Relaxed structures from a DFT study of these cases:
- the sublimation Zn2(C5H15N2Si)2(Et)2(s) → Zn2(C5H15N2Si)2(Et)2(g) (C5H15N2Si has SMILES CN(C)[N-][Si](C)(C)C); molecular crystal, 1 formula unit per primitive cell, an ordered model of a disordered crystal
- the sublimation 1/2 Zn2(C5H15N2Si)2(Et)2(s) → ZnC7H20N2Si(g) (C5H15N2Si has SMILES CN(C)[N-][Si](C)(C)C); molecular crystal, 1 formula unit per primitive cell, an ordered model of a disordered crystal
- solid Zn2(C5H15N2Si)2(Et)2 (C5H15N2Si has SMILES CN(C)[N-][Si](C)(C)C); molecular crystal, 1 formula unit per primitive cell, an ordered model of a disordered crystal
- gaseous Zn2(C5H15N2Si)2(Et)2 (C5H15N2Si has SMILES CN(C)[N-][Si](C)(C)C); 1 formula unit per primitive cell, an ordered model of a disordered crystal
- gaseous ZnC7H20N2Si, the monomer of Zn2(C5H15N2Si)2(Et)2 (C5H15N2Si has SMILES CN(C)[N-][Si](C)(C)C); 1 formula unit per primitive cell, an ordered model of a disordered crystal

They can include metastable forms, forms that only their symmetry keeps from distorting, and reference structures, such as a clean host or a free molecule. Many lattices were held, and may come from another functional.

The crystal (ZnC7H20N2Si), relaxed in rev-vdW-DF2 with the lattice free:
{"group": "P-1", "cell": {"a": 7.86, "b": 8.962, "c": 9.352, "alpha": 110.6, "beta": 107.08, "gamma": 98.14}, "sites": [["C", "2i", 0.0333, 0.311, 0.0746], ["C", "2i", 0.1804, 0.7141, 0.5605], ["C", "2i", 0.2003, 0.1501, 0.3056], ["C", "2i", 0.2266, 0.8882, 0.5646], ["C", "2i", 0.3346, 0.1321, 0.0288], ["C", "2i", 0.3613, 0.458, 0.7908], ["C", "2i", 0.3995, 0.6785, 0.2377], ["H", "2i", 0.0145, 0.6056, 0.8364], ["H", "2i", 0.0426, 0.64, 0.4651], ["H", "2i", 0.0577, 0.3703, 0.9946], ["H", "2i", 0.0803, 0.8038, 0.0029], ["H", "2i", 0.0883, 0.0347, 0.2241], ["H", "2i", 0.1256, 0.9568, 0.5929], ["H", "2i", 0.1546, 0.2204, 0.4033], ["H", "2i", 0.1708, 0.7228, 0.6786], ["H", "2i", 0.2285, 0.8841, 0.4459], ["H", "2i", 0.2331, 0.0097, 0.9513], ["H", "2i", 0.2538, 0.6578, 0.2257], ["H", "2i", 0.2573, 0.3691, 0.6681], ["H", "2i", 0.3221, 0.1136, 0.3628], ["H", "2i", 0.3307, 0.5789, 0.821], ["H", "2i", 0.3474, 0.4137, 0.884], ["H", "2i", 0.3584, 0.1876, 0.9459], ["H", "2i", 0.3639, 0.965, 0.6588], ["H", "2i", 0.4162, 0.7253, 0.1468], ["H", "2i", 0.4653, 0.1108, 0.0917], ["H", "2i", 0.487, 0.7754, 0.3631], ["N", "2i", 0.4236, 0.4545, 0.3223], ["N", "2i", 0.4502, 0.5234, 0.2051], ["Si", "2i", 0.2502, 0.2667, 0.1827], ["Zn", "2i", 0.3599, 0.5876, 0.5192]]}

A free molecule (14 C, 40 H, 4 N, 2 Si and 2 Zn atoms), relaxed in rev-vdW-DF2:
62
pbc="F F F"
H -1.807 -2.331 -3.216
H -0.423 -2.309 -2.071
H -0.57 -1.048 -3.342
H -3.421 -2.276 -1.481
H -3.438 -0.934 -0.302
H -2.198 -2.225 -0.165
H 1.807 2.331 3.216
H 0.423 2.309 2.071
H 0.57 1.048 3.342
H 3.421 2.276 1.481
H 3.438 0.934 0.302
H 2.198 2.225 0.165
H 3.423 -1.634 -3.747
H 1.788 -2.161 -3.313
H 3.08 -2.202 -2.103
H -3.423 1.634 3.747
H -1.788 2.161 3.313
H -3.08 2.202 2.103
H 1.945 0.386 -3.389
H 3.231 0.345 -2.184
H -1.945 -0.386 3.389
H -3.231 -0.345 2.184
H -3.749 1.761 -0.165
H -4.131 1.104 -1.781
H -3.873 2.852 -1.563
H 0.319 2.998 -0.882
H -0.938 3.02 0.382
H -1.127 4.006 -1.078
H -0.315 1.777 -3.688
H -1.913 1.055 -4.021
H -1.757 2.814 -3.801
H 3.749 -1.761 0.165
H 4.131 -1.104 1.781
H 3.873 -2.852 1.563
H -0.319 -2.998 0.882
H 0.938 -3.02 -0.382
H 1.127 -4.006 1.078
H 0.315 -1.777 3.688
H 1.913 -1.055 4.021
H 1.757 -2.814 3.801
N -1.94 -0.829 -1.768
N 1.94 0.829 1.768
Zn 0.979 -0.053 -1.074
Zn -0.979 0.053 1.074
C -1.14 -1.672 -2.639
C -2.788 -1.605 -0.88
C 1.14 1.672 2.639
C 2.788 1.605 0.88
C 2.669 -1.613 -2.94
C -2.669 1.613 2.94
C 2.317 -0.178 -2.516
C -2.317 0.178 2.516
C -3.532 1.854 -1.242
C -0.769 3.031 -0.707
C -1.39 1.835 -3.449
C 3.532 -1.854 1.242
C 0.769 -3.031 0.707
C 1.39 -1.835 3.449
N -1.082 0.099 -0.997
N 1.082 -0.099 0.997
Si -1.698 1.652 -1.603
Si 1.698 -1.652 1.603

A free molecule (7 C, 20 H, 2 N, 1 Si and 1 Zn atoms), relaxed in rev-vdW-DF2:
31
pbc="F F F"
H 2.777 -1.433 1.653
H 2.624 0.029 0.613
H 2.176 -1.587 -0.029
H 1.34 -0.489 3.344
H -0.306 0.061 2.894
H 1.123 1.025 2.392
H 2.156 4.471 -2.076
H 2.435 2.738 -2.331
H 2.712 3.453 -0.735
H -0.062 3.238 -2.122
H 0.211 3.962 -0.538
H -2.931 -0.76 1.675
H -1.89 -2.145 2.093
H -3.259 -2.367 0.979
H -1.642 -0.115 -2.378
H -2.684 0.611 -1.122
H -3.121 -0.942 -1.857
H -0.051 -2.722 -1.77
H -0.031 -3.406 -0.124
H -1.481 -3.578 -1.14
Zn 0.306 1.461 -0.401
N 0.797 -0.802 1.338
N -0.024 -0.219 0.314
C 2.165 -0.958 0.871
C 0.736 -0.012 2.557
C 2.046 3.475 -1.612
C 0.586 3.189 -1.23
C -2.458 -1.671 1.277
C -2.27 -0.338 -1.5
C -0.661 -2.894 -0.869
Si -1.319 -1.276 -0.169

A free molecule (7 C, 20 H, 2 N, 1 Si and 1 Zn atoms), relaxed in rev-vdW-DF2:
31
pbc="F F F"
H -0.325 3.486 1.698
H 1.01 2.854 0.667
H 0.584 2.025 2.202
H -2.159 1.759 -0.933
H -0.655 2.693 -1.236
H -1.909 3.332 -0.112
H 3.505 -1.373 -3.6
H 1.746 -1.505 -3.421
H 2.811 -2.038 -2.11
H 2.522 0.904 -3.073
H 3.59 0.378 -1.772
H -2.881 -1.164 -0.538
H -3.268 -0.141 0.869
H -3.193 -1.91 1.05
H 1.116 -2.339 0.517
H -0.052 -2.448 -0.83
H -0.353 -3.316 0.686
H 0.338 -0.857 3.142
H -1.191 0.055 3.248
H -1.211 -1.723 3.314
Zn 1.203 0.419 -1.001
N -0.799 1.722 0.659
N -0.185 0.5 0.226
C 0.167 2.567 1.343
C -1.414 2.414 -0.463
C 2.675 -1.264 -2.882
C 2.636 0.149 -2.277
C -2.729 -1.046 0.546
C 0.043 -2.377 0.267
C -0.722 -0.856 2.841
Si -0.901 -0.901 0.968
